Relaxed structures from a DFT study of one Al atom on free-standing monolayer 1H-MoTe2 with one Te vacancy in the upper face

They can include metastable forms and reference structures, such as a clean host or a free molecule. Learned potentials proposed many of the starting structures, and made any amorphous part.

A slab (AlMo21Te41, net moment 1 μB), relaxed in r2SCAN+rVV10:
63
Lattice="15.928 3.0653 0 -10.6187 12.2614 0 0 0 18" pbc="T T F"
Al 5.281 13.245 6.165
Te -0.025 0.069 8.057
Te -1.798 3.105 8.134
Te 12.338 3.09 8.13
Te 3.478 12.23 8.146
Te 7.162 12.205 8.099
Te -7.062 12.291 8.138
Te 1.789 3.054 8.176
Te 5.313 3.069 8.242
Te 8.833 3.071 8.228
Te -3.54 6.142 8.214
Te 0.001 6.128 8.224
Te 3.539 6.116 8.231
Te 7.078 6.119 8.239
Te 10.609 6.14 8.23
Te -5.274 9.2 8.212
Te -1.758 9.198 8.218
Te 1.763 9.176 8.212
Te 5.308 9.158 8.204
Te 8.856 9.172 8.217
Te -3.542 12.268 8.219
Te -0.032 12.266 8.215
Mo 5.381 13.321 9.785
Mo 1.716 0.946 9.889
Mo 14.162 4.106 9.856
Mo -7.097 10.26 9.947
Mo -0.005 4.033 9.971
Mo -3.519 4.09 10.001
Mo 3.52 4.067 10.019
Mo 7.083 4.085 10.04
Mo 10.627 4.084 10.002
Mo 5.306 7.14 10.027
Mo -5.316 7.152 10.008
Mo -1.776 7.155 10.015
Mo 1.776 7.151 10.021
Mo 8.841 7.156 10.031
Mo -3.523 10.229 10.015
Mo 0.013 10.221 10.011
Mo 3.554 10.214 9.982
Mo 7.068 10.23 9.981
Mo -5.334 13.266 10.006
Mo -1.787 13.291 10.023
Mo 1.765 13.332 9.959
Te 12.49 3.089 11.747
Te 3.636 12.378 11.675
Te 7.023 12.366 11.716
Te 1.708 2.938 11.754
Te -1.728 2.974 11.764
Te 5.29 3.044 11.815
Te 8.872 3.068 11.824
Te -3.54 6.124 11.807
Te -0.001 6.086 11.783
Te 3.525 6.108 11.823
Te 7.075 6.132 11.835
Te 10.64 6.129 11.802
Te -5.341 9.224 11.772
Te -1.758 9.2 11.813
Te 1.794 9.215 11.804
Te 5.309 9.221 11.792
Te 8.827 9.226 11.804
Te -7.193 12.251 11.764
Te -3.56 12.264 11.817
Te 0.031 12.288 11.785

A slab (AlMo21Te41, net moment 1 μB), relaxed in r2SCAN+rVV10:
63
Lattice="15.928 3.0653 0 -10.6187 12.2614 0 0 0 18" pbc="T T F"
Al 0.044 2.133 6.076
Te 5.273 15.299 8.1
Te -1.8 3.095 8.224
Te 12.366 3.066 8.244
Te 7.085 12.225 8.228
Te 1.79 3.031 8.297
Te 5.327 3.067 8.321
Te 8.85 3.067 8.323
Te -3.555 6.149 8.3
Te 3.552 6.132 8.321
Te 7.078 6.125 8.336
Te 10.596 6.14 8.309
Te 0.005 6.152 8.288
Te -5.308 9.197 8.297
Te -1.774 9.202 8.311
Te 1.771 9.196 8.311
Te 5.309 9.184 8.319
Te 8.842 9.19 8.317
Te 3.551 12.246 8.273
Te -7.095 12.269 8.254
Te -3.552 12.27 8.318
Te -0.011 12.256 8.302
Mo 14.227 4.096 9.934
Mo 1.645 0.908 9.98
Mo -0.011 4.069 10.04
Mo -7.117 10.228 10.049
Mo 5.39 13.357 9.963
Mo 5.266 1.021 10.099
Mo -3.538 4.09 10.082
Mo 3.546 4.074 10.103
Mo 7.085 4.079 10.129
Mo 10.642 4.098 10.093
Mo -1.776 7.145 10.095
Mo 1.771 7.148 10.106
Mo 5.309 7.148 10.126
Mo -5.317 7.157 10.103
Mo 8.847 7.158 10.122
Mo -3.552 10.221 10.103
Mo 0.001 10.217 10.105
Mo 3.547 10.221 10.095
Mo 7.074 10.242 10.096
Mo -1.772 13.283 10.111
Mo 1.782 13.296 10.061
Te 1.699 2.94 11.819
Te -1.721 2.982 11.833
Te 12.526 3.089 11.818
Te -7.225 12.248 11.85
Te 3.627 12.364 11.813
Te 5.292 3.049 11.912
Te 8.886 3.064 11.908
Te -3.54 6.119 11.891
Te -0.003 6.089 11.87
Te 3.524 6.108 11.911
Te 7.082 6.128 11.924
Te 10.644 6.132 11.898
Te -5.35 9.218 11.877
Te -1.776 9.194 11.895
Te 1.779 9.208 11.901
Te 5.309 9.217 11.904
Te 8.836 9.222 11.905
Te -3.569 12.266 11.897
Te 0.03 12.276 11.886
Te 7.033 12.355 11.864

A slab (AlMo21Te41, net moment 1 μB), relaxed in r2SCAN+rVV10:
63
Lattice="15.928 3.0653 0 -10.6187 12.2614 0 0 0 18" pbc="T T F"
Al 0.01 2.211 6.081
Te -0.003 0.002 8.087
Te 12.355 3.056 8.217
Te -7.048 12.253 8.211
Te -1.797 3.061 8.265
Te 1.798 3.058 8.274
Te 5.334 3.067 8.308
Te 8.851 3.068 8.314
Te -3.555 6.138 8.301
Te 0.002 6.146 8.281
Te 3.554 6.139 8.313
Te 7.072 6.132 8.333
Te 10.592 6.138 8.312
Te -5.312 9.187 8.295
Te -1.774 9.193 8.305
Te 1.778 9.195 8.312
Te 5.308 9.193 8.321
Te 8.833 9.199 8.322
Te -0.005 12.248 8.296
Te -3.539 12.261 8.307
Te 3.565 12.255 8.269
Te 7.043 12.258 8.272
Mo 1.742 0.905 9.938
Mo 14.187 3.982 9.937
Mo -0.003 4.08 10.043
Mo -7.112 10.237 10.049
Mo 5.303 13.434 9.995
Mo 3.558 4.081 10.091
Mo 7.088 4.079 10.119
Mo 10.65 4.081 10.088
Mo -1.772 7.139 10.094
Mo 1.77 7.142 10.102
Mo -5.314 7.153 10.104
Mo 5.3 7.156 10.125
Mo 8.84 7.157 10.121
Mo 12.375 7.15 10.086
Mo -3.549 10.216 10.096
Mo 0.001 10.212 10.099
Mo 3.549 10.236 10.099
Mo 7.06 10.241 10.104
Mo -5.341 13.274 10.083
Mo -1.766 13.283 10.1
Mo 1.797 13.297 10.05
Te -1.727 2.939 11.796
Te 1.725 2.932 11.791
Te 12.505 3.056 11.849
Te 3.601 12.372 11.844
Te 7.006 12.381 11.842
Te 5.298 3.044 11.897
Te 8.885 3.061 11.899
Te -3.537 6.113 11.894
Te -0.003 6.087 11.875
Te 3.523 6.104 11.907
Te 7.075 6.127 11.919
Te 10.635 6.122 11.896
Te -5.35 9.215 11.873
Te -1.776 9.189 11.89
Te 1.778 9.204 11.895
Te 5.302 9.219 11.912
Te 8.833 9.223 11.907
Te -7.193 12.251 11.852
Te -3.56 12.264 11.885
Te 0.034 12.273 11.872

A slab (AlMo21Te41, net moment 1 μB), relaxed in r2SCAN+rVV10:
63
Lattice="15.928 3.0653 0 -10.6187 12.2614 0 0 0 18" pbc="T T F"
Te 12.33 3.044 7.148
Te 3.493 12.227 7.145
Te -7.017 12.251 7.147
Te -1.787 3.081 7.187
Te 1.793 3.127 7.152
Te 8.833 3.07 7.224
Te -3.549 6.134 7.227
Te 7.08 6.141 7.236
Te 3.552 6.15 7.225
Te -1.777 9.186 7.221
Te 1.759 9.182 7.224
Te 8.85 9.19 7.233
Te 7.085 12.244 7.19
Te -3.527 12.256 7.217
Te 0.011 0.009 7.333
Te 5.311 3.07 7.261
Te -0.008 6.119 7.27
Te 10.622 6.127 7.279
Te -5.318 9.195 7.269
Te 5.306 9.213 7.277
Te -0.006 12.252 7.262
Mo 1.952 1.126 8.954
Mo 0.016 4.019 9.017
Mo 10.621 4.029 9.029
Mo -3.5 4.11 9.034
Mo 3.507 4.117 9.023
Mo 7.098 4.107 9.038
Mo 13.998 4.101 8.966
Mo -5.314 7.12 9.042
Mo 5.31 7.138 9.042
Mo -1.806 7.162 9.037
Mo 1.795 7.16 9.034
Mo 8.826 7.167 9.046
Mo -3.514 10.233 9.031
Mo -0.008 10.175 9.03
Mo 7.117 10.247 9.036
Mo -7.126 10.27 9.015
Mo 3.487 10.255 9.029
Mo 5.238 13.142 8.968
Mo -5.303 13.241 9.019
Mo -1.8 13.299 9.029
Mo 1.819 13.31 9.005
Al 0.087 0.059 10.232
Te -1.753 3.011 10.821
Te 12.4 3.038 10.849
Te 1.774 3.052 10.843
Te 5.301 3.062 10.793
Te 8.844 3.062 10.842
Te -0.005 6.103 10.788
Te 3.539 6.133 10.845
Te 10.631 6.117 10.799
Te -5.33 9.212 10.789
Te -1.776 9.191 10.844
Te 1.761 9.192 10.839
Te 5.301 9.221 10.799
Te -7.09 12.273 10.844
Te -3.541 12.26 10.839
Te 0.011 12.263 10.78
Te 7.044 12.311 10.818
Te -3.541 6.126 10.853
Te 7.076 6.136 10.852
Te 8.846 9.202 10.855
Te 3.522 12.29 10.853

A slab (AlMo21Te41, net moment 1 μB), relaxed in r2SCAN+rVV10:
63
Lattice="15.928 3.0653 0 -10.6187 12.2614 0 0 0 18" pbc="T T F"
Te 5.45 15.094 6.806
Te -6.88 12.159 6.856
Te -1.849 3.273 6.974
Te -0.005 6.296 7.026
Te 1.643 3.031 7.056
Te 5.273 3.054 7.107
Te -3.56 6.169 7.117
Te -5.272 9.156 7.095
Te -1.756 9.25 7.133
Te 7.084 12.167 7.085
Te 8.886 3.083 7.247
Te 3.491 6.11 7.15
Te 7.032 6.104 7.202
Te 10.563 6.074 7.212
Te 8.83 9.146 7.168
Te 1.784 9.245 7.205
Te 5.268 9.175 7.191
Te -3.46 12.289 7.153
Te 0.054 12.339 7.222
Te 3.508 12.277 7.236
Te 12.673 3.285 7.647
Mo 1.98 0.736 8.612
Mo -0.467 1.625 8.625
Mo -0.142 4.337 8.828
Mo -7.078 10.212 8.827
Mo 3.445 4.005 8.871
Mo 1.722 7.148 8.947
Mo -5.314 7.156 8.929
Mo -1.763 7.188 8.914
Mo 12.29 7.214 8.934
Mo -3.551 10.224 8.917
Mo -5.348 13.246 8.867
Mo 5.4 13.314 8.876
Mo 6.996 4.034 8.973
Mo 5.242 7.123 8.976
Mo 8.809 7.134 8.995
Mo -0.024 10.246 8.976
Mo 3.561 10.238 9.015
Mo 7.068 10.196 8.953
Mo -1.746 13.292 9.019
Mo 10.539 4.13 9.129
Mo 1.75 13.215 9.137
Al 14.253 2.817 9.877
Te 1.492 2.793 10.447
Te -1.84 2.974 10.571
Te 5.165 2.994 10.703
Te 3.448 6.02 10.717
Te -3.54 6.17 10.73
Te -5.344 9.212 10.688
Te -1.813 9.203 10.736
Te -7.145 12.2 10.658
Te -3.602 12.257 10.718
Te 7.112 12.312 10.696
Te 8.713 3.054 10.837
Te 7.009 6.092 10.765
Te -0.046 6.171 10.77
Te 10.581 6.206 10.825
Te 1.754 9.192 10.759
Te 5.316 9.162 10.78
Te 8.84 9.214 10.753
Te 3.67 12.288 10.849
Te -0.057 12.194 10.865
Te 12.071 2.968 11.194

A slab (Mo21Te41), relaxed in r2SCAN+rVV10:
62
Lattice="15.928 3.0653 0 -10.6187 12.2614 0 0 0 18" pbc="T T F"
Te -0.006 0.022 7.073
Te -1.788 3.05 7.272
Te 1.778 3.043 7.278
Te 5.314 3.09 7.327
Te 8.855 3.097 7.327
Te 12.414 3.122 7.278
Te -3.549 6.144 7.318
Te -0.004 6.146 7.306
Te 3.536 6.138 7.327
Te 7.073 6.153 7.342
Te 10.606 6.161 7.327
Te -5.322 9.22 7.306
Te -1.775 9.218 7.315
Te 1.773 9.219 7.318
Te 5.301 9.208 7.327
Te 8.829 9.224 7.327
Te -7.111 12.313 7.273
Te -3.55 12.291 7.317
Te -0.001 12.289 7.306
Te 3.573 12.292 7.273
Te 7.028 12.293 7.278
Mo 1.617 0.95 8.997
Mo 14.308 4.028 8.997
Mo 5.296 13.48 8.997
Mo 5.276 1.044 9.103
Mo -3.532 4.085 9.103
Mo -0.006 4.054 9.058
Mo 3.523 4.078 9.109
Mo 7.084 4.104 9.132
Mo 10.646 4.116 9.109
Mo -5.323 7.177 9.112
Mo -1.776 7.165 9.105
Mo 1.766 7.167 9.112
Mo 5.294 7.168 9.132
Mo 8.842 7.186 9.132
Mo -3.553 10.245 9.105
Mo 0.003 10.244 9.105
Mo -7.132 10.268 9.058
Mo 3.548 10.264 9.104
Mo 7.051 10.265 9.109
Mo -1.77 13.311 9.112
Mo 1.812 13.332 9.058
Te 1.7 2.958 10.847
Te 12.527 3.096 10.847
Te 6.994 12.404 10.847
Te -1.711 2.969 10.851
Te 5.292 3.071 10.915
Te 8.881 3.085 10.914
Te -3.539 6.138 10.9
Te -0.007 6.1 10.878
Te 3.513 6.122 10.914
Te 7.073 6.153 10.927
Te 10.633 6.151 10.915
Te -5.36 9.246 10.878
Te -1.775 9.218 10.897
Te 1.774 9.231 10.9
Te 5.295 9.236 10.915
Te 8.827 9.252 10.914
Te -7.219 12.287 10.851
Te -3.561 12.286 10.9
Te 0.041 12.309 10.878
Te 3.604 12.398 10.851
